Relaxed structures from a DFT study of interstitial C at the metastable form of the Σ5 (310)[001] symmetric tilt grain boundary in θ-CuAl2

They can include metastable forms and reference structures, such as a clean host or a free molecule. Learned potentials proposed many of the starting structures, and made any amorphous part.

A slab (Al112CCu56), relaxed in r2SCAN with the first 24 atoms held:
169
Lattice="9.5995 0 0 -2.3999 9.4891 0 0 0 39.15" pbc="T T F"
Al 1.202 6.825 18.48
Al 6.001 6.825 18.48
Al 1.202 3.579 18.765
Al 6.001 3.579 18.765
Cu 0.028 1.049 19.015
Cu 2.376 1.049 19.015
Cu 4.827 1.049 19.015
Cu 7.175 1.049 19.015
Al -1.198 5.928 19.406
Al 3.602 5.928 19.406
Al 3.602 2.924 19.927
Al 8.401 2.924 19.927
Al -1.198 8.62 20.423
Al 3.602 8.62 20.423
Al 1.202 2.212 21.069
Al 6.001 2.212 21.069
Al 3.602 0.432 21.234
Al 8.401 0.432 21.234
Cu 0.023 4.559 21.152
Cu 2.381 4.559 21.152
Cu 4.822 4.559 21.152
Cu 7.181 4.559 21.152
Al 1.202 6.794 21.172
Al 6.001 6.794 21.172
Al -1.333 6.846 6.409
Al 3.512 6.826 6.585
Al 0.994 6.988 7.332
Al 5.96 7.244 7.455
Cu 2.356 4.834 7.556
Cu -0.055 4.865 7.603
Cu 7.156 4.992 7.646
Cu 4.765 5.001 7.687
Al 3.982 9.21 7.958
Al 1.163 2.765 8.093
Al 5.993 2.879 8.117
C 2.517 7.933 8.073
Al -1.272 8.976 8.099
Al 3.559 3.391 9.218
Al -1.201 6.468 9.239
Al 3.528 6.548 9.243
Al 8.4 3.421 9.262
Cu 2.43 1.128 9.476
Cu 0.01 1.181 9.553
Cu 4.823 1.251 9.562
Cu 7.213 1.258 9.573
Al 1.324 8.488 9.649
Al 6.012 8.517 9.83
Al 1.187 5.183 9.879
Al 5.986 5.289 9.888
Al 1.228 2.788 11.07
Al 6.024 2.873 11.101
Al -1.159 9.138 11.155
Al 3.601 9.194 11.211
Cu 0.024 6.913 11.364
Cu 2.398 6.91 11.41
Cu 4.79 6.929 11.393
Cu 7.207 6.911 11.413
Al 3.595 4.637 11.641
Al 3.614 1.503 11.747
Al 8.411 4.659 11.666
Al 8.411 1.495 11.773
Al 1.203 8.546 12.927
Al 6 8.545 12.938
Al 1.205 5.349 13.022
Al 5.995 5.36 13.021
Cu 0.008 3.122 13.317
Cu 2.4 3.115 13.318
Cu 4.807 3.13 13.32
Cu 7.209 3.127 13.342
Al 1.205 0.878 13.566
Al 6.011 0.894 13.59
Al -1.185 7.146 13.619
Al 3.604 7.146 13.641
Al 3.598 1.521 14.896
Al 8.41 1.511 14.896
Al 3.601 4.75 14.895
Al -1.2 4.756 14.898
Cu 0.002 8.779 15.158
Cu 2.41 8.784 15.165
Cu 4.799 8.78 15.168
Cu 7.214 8.778 15.164
Al 1.207 6.541 15.436
Al 6.006 6.54 15.448
Al 1.206 3.38 15.562
Al 5.999 3.389 15.572
Al 1.206 0.953 16.739
Al 6 0.955 16.744
Al -1.19 7.298 16.862
Al 3.6 7.299 16.867
Cu -0.003 5.028 17.141
Cu 2.407 5.036 17.148
Al 3.6 2.718 17.247
Al 8.4 2.717 17.243
Cu 4.793 5.032 17.154
Cu 7.21 5.036 17.155
Al 1.203 9.154 17.329
Al 6.001 9.156 17.328
Al 3.602 2.856 22.685
Al 8.401 2.857 22.684
Al -1.196 6.098 22.707
Al 3.604 6.096 22.711
Cu 0.003 8.315 22.8
Cu 2.403 8.314 22.799
Cu 4.801 8.315 22.799
Cu 7.202 8.314 22.798
Al 1.2 0.98 23.332
Al 5.999 0.981 23.332
Al 1.198 4.27 23.367
Al 5.997 4.271 23.368
Al 3.601 0.331 24.54
Al 8.401 0.331 24.54
Al 1.202 6.724 24.466
Al 6.001 6.723 24.467
Cu -0.001 2.596 24.87
Cu 2.4 2.597 24.871
Cu 4.799 2.596 24.871
Cu 7.2 2.597 24.87
Al -1.204 4.853 25.117
Al 3.597 4.851 25.12
Al -1.202 8.04 25.104
Al 3.599 8.041 25.106
Al 1.204 0.941 26.383
Al 6.003 0.941 26.384
Al 1.198 4.175 26.489
Al 5.998 4.175 26.489
Cu -0.002 6.425 26.724
Cu 2.399 6.426 26.728
Cu 4.798 6.425 26.725
Cu 7.199 6.426 26.728
Al 1.198 8.658 26.969
Al 5.998 8.658 26.969
Al 3.602 2.339 27.085
Al 8.402 2.339 27.085
Al -1.199 4.766 28.263
Al 3.601 4.766 28.264
Al -1.196 7.963 28.379
Al 3.604 7.963 28.378
Cu 0.006 0.706 28.608
Cu 2.399 0.707 28.608
Cu 4.806 0.706 28.608
Cu 7.199 0.707 28.608
Al 1.2 2.945 28.882
Al 5.999 2.945 28.881
Al 1.198 6.121 28.971
Al 5.997 6.121 28.971
Al 1.204 8.573 30.133
Al 6.005 8.573 30.133
Al 3.6 2.264 30.18
Al 8.4 2.264 30.18
Cu -0.005 4.491 30.514
Cu 2.405 4.492 30.515
Cu 4.795 4.491 30.515
Cu 7.205 4.491 30.515
Al -1.201 6.724 30.802
Al 3.599 6.725 30.8
Al 1.202 0.365 30.869
Al 6.002 0.366 30.868
Al 1.205 2.79 32.011
Al 6.004 2.791 32.011
Al 1.2 6.124 31.967
Al 5.999 6.124 31.966
Cu 0.012 8.259 32.361
Cu 2.391 8.258 32.359
Cu 4.811 8.259 32.359
Cu 7.191 8.257 32.361
Al 3.603 0.939 32.568
Al 8.406 0.939 32.568
Al 3.604 3.659 32.631
Al 8.404 3.659 32.631

A slab (Al112CCu56), relaxed in r2SCAN with the first 24 atoms held:
169
Lattice="9.5995 0 0 -2.3999 9.4891 0 0 0 39.15" pbc="T T F"
Al 1.202 6.825 18.48
Al 6.001 6.825 18.48
Al 1.202 3.579 18.765
Al 6.001 3.579 18.765
Cu 0.028 1.049 19.015
Cu 2.376 1.049 19.015
Cu 4.827 1.049 19.015
Cu 7.175 1.049 19.015
Al -1.198 5.928 19.406
Al 3.602 5.928 19.406
Al 3.602 2.924 19.927
Al 8.401 2.924 19.927
Al -1.198 8.62 20.423
Al 3.602 8.62 20.423
Al 1.202 2.212 21.069
Al 6.001 2.212 21.069
Al 3.602 0.432 21.234
Al 8.401 0.432 21.234
Cu 0.023 4.559 21.152
Cu 2.381 4.559 21.152
Cu 4.822 4.559 21.152
Cu 7.181 4.559 21.152
Al 1.202 6.794 21.172
Al 6.001 6.794 21.172
Al -1.212 6.895 6.511
Al 3.588 6.896 6.511
Al 1.188 7.231 7.507
Al 5.988 7.231 7.508
Cu 2.389 5.015 7.65
Cu 7.189 5.015 7.65
Cu -0.011 5.015 7.652
Cu 4.789 5.015 7.653
Al 1.19 2.912 8.121
Al 5.989 2.911 8.121
Al -1.193 8.996 8.101
Al 3.606 8.997 8.1
Al 3.591 3.434 9.23
Al 8.39 3.433 9.229
Al -1.21 6.538 9.285
Al 3.589 6.539 9.285
Cu -0.003 1.214 9.483
Cu 2.392 1.218 9.485
Cu 4.796 1.214 9.484
Cu 7.191 1.218 9.485
Al 1.194 8.52 9.839
Al 5.993 8.521 9.84
Al 1.192 5.284 9.904
Al 5.992 5.284 9.905
Al 1.192 2.847 11.062
Al 5.991 2.847 11.062
Al -1.209 9.163 11.142
Al 3.591 9.163 11.143
Cu -0.008 6.918 11.445
Cu 2.393 6.918 11.448
Cu 4.792 6.918 11.445
Cu 7.192 6.918 11.448
Al 3.595 4.651 11.648
Al 8.395 4.651 11.646
Al 3.594 1.508 11.715
Al 8.394 1.509 11.715
Al 1.194 8.572 12.939
Al 5.993 8.573 12.939
Al 1.19 5.342 13.037
Al 5.99 5.343 13.037
Cu -0.005 3.112 13.311
Cu 2.389 3.114 13.309
Cu 4.794 3.112 13.312
Cu 7.189 3.115 13.308
Al 1.194 0.871 13.551
Al 5.994 0.872 13.552
Al -1.203 7.139 13.665
Al 3.597 7.139 13.665
Al 3.589 1.517 14.883
Al 8.389 1.518 14.883
Al 3.595 4.733 14.897
Al 8.394 4.733 14.897
Cu -0.01 8.788 15.166
Cu 2.403 8.788 15.167
Cu 4.79 8.789 15.167
Cu 7.202 8.789 15.167
Al 1.2 6.547 15.449
Al 5.999 6.548 15.451
Al 1.2 3.381 15.56
Al 6 3.381 15.561
Al 1.2 0.955 16.745
Al 6 0.956 16.745
Al -1.201 7.306 16.877
Al 3.598 7.308 16.88
Cu -0.005 5.031 17.145
Cu 2.408 5.032 17.149
Cu 4.795 5.031 17.146
Cu 7.208 5.032 17.148
Al 3.604 2.716 17.241
Al 8.405 2.716 17.241
Al 1.2 9.152 17.329
Al 6 9.152 17.33
Al 3.6 2.852 22.69
Al 8.402 2.852 22.686
Al -1.196 6.097 22.708
Al 3.605 6.102 22.701
Cu 0.005 8.315 22.805
Cu 2.405 8.318 22.796
Cu 4.805 8.319 22.797
Cu 7.205 8.319 22.789
Al 1.205 0.98 23.337
Al 6.001 0.981 23.336
Al 1.197 4.257 23.368
Al 5.999 4.26 23.366
Al 6.01 6.728 24.443
Al 8.409 0.326 24.548
Al 1.206 6.719 24.453
Al 3.606 0.324 24.557
Cu 0 2.586 24.874
Cu 2.401 2.583 24.887
Cu 4.8 2.59 24.875
Cu 7.205 2.587 24.873
Al -1.19 4.849 25.104
Al 3.595 4.848 25.102
Al -1.192 8.053 25.097
Al 3.601 8.052 25.101
Al 1.198 0.931 26.425
Al 5.99 0.934 26.411
Al 6.008 4.203 26.44
Al 1.199 4.174 26.478
Cu 0.006 6.431 26.716
Cu 2.404 6.428 26.707
Cu 4.8 6.441 26.698
Cu 7.207 6.455 26.692
Al 1.198 8.664 26.994
Al 5.985 8.679 27.001
Al 3.592 2.299 27.104
Al 8.393 2.301 27.093
Al 3.602 4.75 28.214
Al 8.392 4.764 28.205
Al -1.213 7.953 28.389
Al 3.596 7.95 28.389
Cu -0.01 0.699 28.666
Cu 2.383 0.681 28.708
Cu 4.793 0.682 28.673
Cu 7.166 0.713 28.67
Al 6.01 2.95 28.79
Al 1.207 2.918 28.872
Al 1.216 6.077 28.949
Al 6.027 6.149 28.924
Al 3.647 2.247 30.249
Al 1.159 8.483 30.153
Al 5.922 8.567 30.167
Al 8.407 2.264 30.256
Cu -0.002 4.457 30.425
Cu 4.826 4.539 30.382
Cu 7.198 4.468 30.428
Cu 2.417 4.429 30.512
Al -1.28 6.663 30.793
Al 3.56 6.656 30.804
Al 1.114 0.391 31.012
Al 5.842 0.465 31.078
C 4.724 1.957 31.992
Al 1.152 5.976 32.068
Al 1.177 2.922 32.182
Al 6.421 2.938 32.217
Al 5.886 5.839 32.301
Cu 4.723 8.178 32.343
Cu -0.074 8.14 32.376
Cu 2.306 8.115 32.366
Cu 7.087 8.104 32.363
Al 8.371 0.845 32.596
Al 3.802 3.753 32.584
Al -1.097 4.465 32.721
Al 3.33 0.804 32.765

A slab (Al112CCu56), relaxed in r2SCAN with the first 24 atoms held:
169
Lattice="9.5995 0 0 -2.3999 9.4891 0 0 0 39.15" pbc="T T F"
Al 1.202 6.825 18.48
Al 6.001 6.825 18.48
Al 1.202 3.579 18.765
Al 6.001 3.579 18.765
Cu 0.028 1.049 19.015
Cu 2.376 1.049 19.015
Cu 4.827 1.049 19.015
Cu 7.175 1.049 19.015
Al -1.198 5.928 19.406
Al 3.602 5.928 19.406
Al 3.602 2.924 19.927
Al 8.401 2.924 19.927
Al -1.198 8.62 20.423
Al 3.602 8.62 20.423
Al 1.202 2.212 21.069
Al 6.001 2.212 21.069
Al 3.602 0.432 21.234
Al 8.401 0.432 21.234
Cu 0.023 4.559 21.152
Cu 2.381 4.559 21.152
Cu 4.822 4.559 21.152
Cu 7.181 4.559 21.152
Al 1.202 6.794 21.172
Al 6.001 6.794 21.172
Al -1.211 6.891 6.512
Al 3.589 6.892 6.513
Al 1.188 7.227 7.511
Al 5.988 7.227 7.51
Cu 2.389 5.011 7.649
Cu 7.189 5.011 7.649
Cu -0.01 5.011 7.653
Cu 4.789 5.011 7.652
Al 1.189 2.908 8.121
Al 5.989 2.908 8.121
Al -1.2 8.992 8.102
Al 3.602 8.992 8.104
Al 3.59 3.429 9.229
Al 8.389 3.429 9.23
Al -1.209 6.533 9.285
Al 3.59 6.533 9.286
Cu -0.005 1.211 9.484
Cu 2.39 1.213 9.484
Cu 4.795 1.211 9.485
Cu 7.19 1.214 9.485
Al 1.193 8.518 9.841
Al 5.993 8.518 9.841
Al 1.192 5.28 9.906
Al 5.993 5.279 9.906
Al 1.191 2.843 11.062
Al 5.991 2.843 11.062
Al -1.209 9.16 11.143
Al 3.59 9.16 11.144
Cu -0.007 6.915 11.445
Cu 2.393 6.914 11.448
Cu 4.792 6.915 11.445
Cu 7.193 6.914 11.448
Al 3.595 4.647 11.646
Al 8.395 4.647 11.647
Al 3.594 1.505 11.715
Al 8.394 1.505 11.715
Al 1.194 8.571 12.939
Al 5.993 8.57 12.939
Al 1.19 5.338 13.036
Al 5.99 5.338 13.036
Cu -0.005 3.109 13.311
Cu 2.389 3.111 13.308
Cu 4.794 3.109 13.311
Cu 7.189 3.11 13.308
Al 1.194 0.869 13.553
Al 5.994 0.869 13.554
Al -1.202 7.137 13.667
Al 3.597 7.138 13.666
Al 3.589 1.516 14.885
Al 8.389 1.517 14.885
Al 3.595 4.73 14.896
Al 8.396 4.728 14.898
Cu -0.01 8.787 15.168
Cu 2.402 8.786 15.168
Cu 4.79 8.786 15.168
Cu 7.202 8.787 15.167
Al 1.199 6.544 15.447
Al 5.999 6.544 15.447
Al 1.2 3.378 15.56
Al 5.998 3.378 15.559
Al 1.201 0.953 16.746
Al 5.999 0.955 16.744
Al -1.201 7.305 16.877
Al 3.597 7.303 16.876
Cu -0.005 5.03 17.147
Cu 2.408 5.031 17.148
Cu 4.795 5.03 17.145
Cu 7.207 5.031 17.149
Al 3.605 2.714 17.242
Al 8.405 2.715 17.242
Al 1.2 9.153 17.331
Al 6 9.153 17.331
Al 3.607 2.856 22.686
Al 8.402 2.86 22.687
Al -1.196 6.097 22.708
Al 3.604 6.097 22.71
Cu 0.003 8.313 22.806
Cu 2.401 8.313 22.806
Cu 4.801 8.315 22.8
Cu 7.202 8.314 22.8
Al 1.202 0.981 23.33
Al 5.999 0.98 23.331
Al 1.202 4.27 23.366
Al 6 4.27 23.368
Al 3.604 0.329 24.547
Al 8.399 0.333 24.537
Al 1.208 6.715 24.47
Al 6.001 6.721 24.466
Cu 0.004 2.598 24.866
Cu 2.405 2.6 24.87
Cu 4.8 2.599 24.875
Cu 7.201 2.6 24.868
Al -1.2 4.849 25.12
Al 3.599 4.855 25.122
Al -1.197 8.037 25.108
Al 3.601 8.034 25.109
Al 1.207 0.945 26.367
Al 6.008 0.947 26.376
Al 1.199 4.168 26.498
Al 6.003 4.172 26.495
Cu 0.005 6.413 26.728
Cu 2.405 6.412 26.743
Cu 4.802 6.423 26.726
Cu 7.203 6.422 26.721
Al 1.217 8.65 26.97
Al 5.993 8.656 26.966
Al 3.612 2.377 27.091
Al 8.398 2.366 27.075
Al -1.193 4.776 28.289
Al 3.608 4.801 28.322
Al -1.191 7.969 28.333
Al 3.608 7.966 28.381
Cu -0.007 0.74 28.569
Cu 2.424 0.734 28.571
Cu 4.819 0.727 28.593
Cu 7.198 0.733 28.592
Al 1.211 2.964 28.887
Al 6.005 2.981 28.903
Al 1.209 6.092 28.991
Al 6.001 6.132 28.971
Al 1.265 8.564 30.103
Al 5.953 8.582 30.099
Al 3.658 2.266 30.209
Al 8.362 2.274 30.206
Cu 7.221 4.536 30.542
Al 1.211 0.218 30.606
Cu 0.021 4.471 30.577
Cu 2.401 4.468 30.597
Cu 4.791 4.536 30.56
Al -1.177 6.734 30.764
Al 3.595 6.779 30.842
Al 6.003 0.471 30.87
Al 6.001 6.24 31.934
Al 6.019 2.847 32.033
Al 1.217 6.212 31.98
Al 1.21 2.692 32.179
Cu -0.01 8.279 32.377
Cu 7.226 8.291 32.368
Cu 2.382 8.403 32.357
Cu 4.83 8.412 32.353
C 1.207 0.69 32.539
Al 3.316 0.981 32.665
Al 8.698 0.992 32.655
Al 3.625 3.651 32.66
Al 8.404 3.675 32.653

A slab (Al112CCu56), relaxed in r2SCAN with the first 24 atoms held:
169
Lattice="9.5995 0 0 -2.3999 9.4891 0 0 0 39.15" pbc="T T F"
Al 1.202 6.825 18.48
Al 6.001 6.825 18.48
Al 1.202 3.579 18.765
Al 6.001 3.579 18.765
Cu 0.028 1.049 19.015
Cu 2.376 1.049 19.015
Cu 4.827 1.049 19.015
Cu 7.175 1.049 19.015
Al -1.198 5.928 19.406
Al 3.602 5.928 19.406
Al 3.602 2.924 19.927
Al 8.401 2.924 19.927
Al -1.198 8.62 20.423
Al 3.602 8.62 20.423
Al 1.202 2.212 21.069
Al 6.001 2.212 21.069
Al 3.602 0.432 21.234
Al 8.401 0.432 21.234
Cu 0.023 4.559 21.152
Cu 2.381 4.559 21.152
Cu 4.822 4.559 21.152
Cu 7.181 4.559 21.152
Al 1.202 6.794 21.172
Al 6.001 6.794 21.172
Al -1.218 6.895 6.513
Al 3.582 6.894 6.511
Al 1.183 7.23 7.51
Al 5.981 7.23 7.51
Cu -0.016 5.014 7.653
Cu 2.384 5.014 7.651
Cu 4.784 5.013 7.654
Cu 7.184 5.015 7.651
Al 1.184 2.911 8.122
Al 5.984 2.911 8.123
Al -1.203 8.996 8.101
Al 3.596 8.995 8.101
Al 3.584 3.432 9.231
Al 8.384 3.432 9.231
Al -1.214 6.537 9.286
Al 3.584 6.537 9.285
Cu -0.009 1.213 9.484
Cu 2.386 1.216 9.486
Cu 4.79 1.213 9.484
Cu 7.185 1.216 9.485
Al 1.188 8.519 9.841
Al 5.988 8.52 9.841
Al 1.188 5.283 9.906
Al 5.988 5.283 9.906
Al 1.187 2.846 11.063
Al 5.987 2.846 11.063
Al -1.214 9.162 11.144
Al 3.585 9.162 11.142
Cu -0.012 6.917 11.446
Cu 2.389 6.915 11.448
Cu 4.788 6.917 11.446
Cu 7.188 6.916 11.448
Al 3.591 4.649 11.648
Al 8.392 4.65 11.648
Al 3.59 1.506 11.716
Al 8.39 1.507 11.715
Al 1.191 8.571 12.94
Al 5.991 8.572 12.938
Al 1.187 5.341 13.038
Al 5.987 5.34 13.037
Cu -0.008 3.11 13.311
Cu 2.386 3.113 13.31
Cu 4.791 3.111 13.31
Cu 7.186 3.112 13.31
Al 1.192 0.87 13.553
Al 5.992 0.87 13.551
Al -1.205 7.139 13.666
Al 3.593 7.139 13.667
Al 3.588 1.517 14.883
Al 8.387 1.517 14.885
Al 3.594 4.731 14.898
Al 8.394 4.732 14.897
Cu -0.012 8.787 15.169
Cu 2.401 8.789 15.165
Cu 4.789 8.787 15.167
Cu 7.201 8.787 15.166
Al 5.999 6.545 15.448
Al 1.2 6.548 15.45
Al 1.197 3.379 15.561
Al 5.997 3.38 15.56
Al 1.199 0.954 16.746
Al 5.999 0.955 16.745
Al -1.204 7.304 16.876
Al 3.596 7.307 16.877
Cu -0.005 5.031 17.144
Cu 4.794 5.032 17.145
Cu 7.207 5.031 17.149
Al 3.607 2.716 17.24
Al 8.405 2.716 17.242
Cu 2.408 5.031 17.151
Al 1.201 9.152 17.33
Al 6 9.152 17.33
Al 3.61 2.855 22.69
Al 8.401 2.855 22.688
Al -1.196 6.099 22.709
Al 3.602 6.107 22.695
Cu -0.001 8.319 22.798
Cu 2.4 8.326 22.791
Cu 4.8 8.322 22.791
Cu 7.2 8.317 22.81
Al 1.196 0.985 23.332
Al 5.997 0.988 23.34
Al 1.197 4.26 23.365
Al 6.001 4.266 23.368
Al 1.204 6.723 24.436
Al 3.596 0.336 24.546
Al 8.397 0.333 24.542
Al 6.007 6.727 24.456
Cu -0.002 2.587 24.874
Cu 2.405 2.596 24.872
Cu 4.801 2.602 24.889
Cu 7.201 2.6 24.883
Al -1.205 4.848 25.107
Al 3.607 4.857 25.1
Al -1.196 8.05 25.113
Al 3.604 8.066 25.088
Al 1.218 0.95 26.416
Al 5.992 0.958 26.414
Al 1.204 4.193 26.447
Al 6.002 4.174 26.509
Cu -0.001 6.423 26.703
Cu 4.813 6.441 26.698
Cu 7.209 6.419 26.728
Cu 2.404 6.45 26.664
Al 1.17 8.683 26.979
Al 6.033 8.675 26.972
Al 3.594 2.333 27.107
Al 8.418 2.314 27.097
Al 3.634 4.778 28.212
Al 3.596 8.056 28.218
Al -1.173 4.739 28.272
Al -1.192 7.95 28.391
Cu 7.21 0.704 28.615
Cu 0.03 0.701 28.68
Cu 2.395 0.707 28.68
Cu 4.786 0.755 28.688
Al 1.225 2.969 28.828
Al 5.983 2.943 28.934
Al 1.191 6.113 28.904
Al 6.043 6.032 28.96
Al 1.219 8.526 30.125
Al 6.025 8.494 30.116
Al 8.394 2.214 30.211
Al 3.541 2.261 30.394
Cu 2.458 4.577 30.382
Cu 0.056 4.413 30.536
Al 3.644 6.786 30.5
Cu 7.25 4.417 30.567
Cu 4.808 4.47 30.583
Al -1.189 6.658 30.775
Al 6.041 0.259 30.88
Al 1.189 0.554 31.081
C 2.491 1.711 32.031
Al 1.159 6.077 31.962
Al 6.013 2.797 32.094
Al 6.119 5.978 32.09
Cu 0.038 8.22 32.33
Cu 7.214 8.198 32.302
Cu 4.814 8.012 32.384
Cu 2.441 8.066 32.368
Al 1.654 3.401 32.453
Al 8.258 0.748 32.561
Al 8.556 3.429 32.645
Al 4.045 0.832 32.776
Al 3.579 5.533 32.846
